Relaxed structures: GaAs/ZnSe0.375Te0.625 on In0.3125Ga0.6875As(110)

Each layer is strained to the substrate's lattice, and an alloy is one quasirandom cell.

Bulk ZnSe0.375Te0.625, strained in its (110) plane (ZnSe0.375Te0.625), relaxed in r2SCAN+rVV10:
{"group": "Pm", "cell": {"a": 8.531, "b": 8.184, "c": 11.574, "beta": 90.0}, "sites": [["Se", "1a", 0.3783, 0, 0.6321], ["Se", "1a", 0.3788, 0, 0.1215], ["Se", "1a", 0.8705, 0, 0.6327], ["Se", "1b", 0.3802, 0.5, 0.6314], ["Se", "2c", 0.6204, 0.2459, 0.8708], ["Te", "1a", 0.8715, 0, 0.1227], ["Te", "1b", 0.3786, 0.5, 0.1222], ["Te", "1b", 0.871, 0.5, 0.1213], ["Te", "1b", 0.8718, 0.5, 0.6322], ["Te", "2c", 0.1286, 0.246, 0.8732], ["Te", "2c", 0.129, 0.246, 0.3814], ["Te", "2c", 0.6216, 0.2456, 0.3823], ["Zn", "1a", 0.1244, 0, 0.7345], ["Zn", "1a", 0.1378, 0, 0.239], ["Zn", "1a", 0.6122, 0, 0.2429], ["Zn", "1a", 0.6234, 0, 0.7482], ["Zn", "1b", 0.1245, 0.5, 0.2477], ["Zn", "1b", 0.1383, 0.5, 0.7431], ["Zn", "1b", 0.6136, 0.5, 0.757], ["Zn", "1b", 0.6251, 0.5, 0.2527], ["Zn", "2c", 0.3765, 0.2493, 0.5149], ["Zn", "2c", 0.3869, 0.238, 0.9953], ["Zn", "2c", 0.8624, 0.2489, 0.9854], ["Zn", "2c", 0.8745, 0.2371, 0.506]]}

A superlattice of the two layers (32 As, 32 Ga, 12 Se, 20 Te and 32 Zn atoms), relaxed in r2SCAN:
128
Lattice="8.1841 0 0 0 11.574 0 0 0 32.8579" pbc="T T T"
As 2.046 4.38 0.989
As 6.138 4.381 0.971
As 2.046 10.149 0.954
As 6.138 10.151 0.985
Ga 0.004 5.742 1.122
Ga 4.088 5.742 1.122
Ga 0.003 11.517 1.089
Ga 4.089 11.517 1.089
Ga 6.138 2.919 2.943
Ga 2.046 8.708 2.945
As 4.094 1.499 2.979
As 8.182 1.499 2.979
Ga 2.046 2.909 2.953
As 4.094 7.301 2.997
As 8.182 7.301 2.997
Ga 6.138 8.716 2.97
As 2.046 4.378 4.939
As 6.138 4.379 4.932
As 2.046 10.17 4.932
Ga 0.001 0.018 4.953
Ga 4.092 0.018 4.953
Ga 0.001 5.801 4.954
Ga 4.091 5.801 4.954
As 6.138 10.173 4.952
As 0.001 1.491 6.924
As 4.091 1.491 6.924
Ga 2.046 2.913 6.919
Ga 6.138 2.909 6.908
As 0.001 7.272 6.923
As 4.091 7.272 6.923
Ga 2.046 8.696 6.908
Ga 6.138 8.695 6.919
Ga 0.001 0.019 8.9
Ga 4.091 0.019 8.9
As 2.046 4.374 8.905
As 6.138 4.376 8.885
Ga 0.001 5.798 8.895
Ga 4.092 5.798 8.895
As 2.046 10.171 8.883
As 6.138 10.174 8.889
As 4.094 1.479 10.886
As 8.182 1.479 10.886
Ga 2.046 2.902 10.886
Ga 6.138 2.907 10.86
As 4.094 7.282 10.856
As 8.182 7.282 10.856
Ga 2.046 8.697 10.851
Ga 6.138 8.706 10.859
As 2.046 4.411 12.844
As 6.138 4.408 12.815
Ga 0.001 5.823 12.833
Ga 4.091 5.823 12.833
As 2.046 10.173 12.83
As 6.138 10.167 12.847
Ga 0.005 0.015 12.876
Ga 4.087 0.015 12.876
Ga 6.138 2.831 14.683
Ga 2.046 8.624 14.72
Ga 6.138 8.599 14.733
As 0.008 1.495 14.835
As 4.084 1.495 14.835
Ga 2.046 2.875 14.752
As 0.015 7.236 14.829
As 4.077 7.236 14.829
Zn 0.11 5.76 16.74
Zn 3.982 5.76 16.74
Zn 0.005 0.205 16.874
Zn 4.087 0.205 16.874
Se 2.046 4.222 16.874
Te 6.138 4.257 16.912
Te 2.046 10.146 16.932
Te 6.138 10.148 16.901
Se 0.03 1.452 19.015
Se 4.062 1.452 19.015
Zn 2.046 2.872 18.998
Te 0.042 7.091 18.994
Te 4.05 7.091 18.994
Zn 6.138 8.59 18.982
Zn 6.138 2.779 19.101
Zn 2.046 8.715 19.126
Zn 0.091 0.025 21.016
Zn 4.001 0.025 21.016
Se 2.046 4.222 21.085
Se 6.138 4.236 21.084
Zn 0.008 5.585 21.103
Zn 4.084 5.585 21.103
Se 2.046 10.141 21.1
Te 6.138 10.116 21.077
Zn 6.138 2.944 23.147
Zn 2.046 8.77 23.146
Te 0.029 1.436 23.219
Te 4.063 1.436 23.219
Zn 2.046 3.033 23.247
Te 0.033 7.126 23.218
Te 4.059 7.126 23.218
Zn 6.138 8.67 23.25
Se 2.046 4.225 25.412
Te 6.138 4.236 25.421
Zn 0.107 5.695 25.399
Zn 3.985 5.695 25.399
Te 2.046 10.12 25.419
Te 6.138 10.132 25.415
Zn 0.009 0.133 25.486
Zn 4.084 0.133 25.486
Se 0.03 1.473 27.542
Se 4.062 1.473 27.542
Zn 2.046 2.885 27.515
Zn 6.138 8.614 27.515
Zn 6.138 2.799 27.628
Te 0.04 7.118 27.562
Te 4.052 7.118 27.562
Zn 2.046 8.743 27.642
Zn 0.087 0.028 29.523
Zn 4.005 0.028 29.523
Se 2.046 4.21 29.612
Se 6.138 4.213 29.645
Zn 0.003 5.574 29.649
Zn 4.089 5.574 29.649
Se 2.046 10.149 29.629
Te 6.138 10.125 29.613
Te 0.015 1.441 31.739
Te 4.077 1.441 31.739
Te 0.019 7.175 31.736
Te 4.073 7.175 31.736
Zn 6.138 3.043 31.814
Zn 2.046 3.076 31.815
Zn 2.046 8.859 31.76
Zn 6.138 8.773 31.864
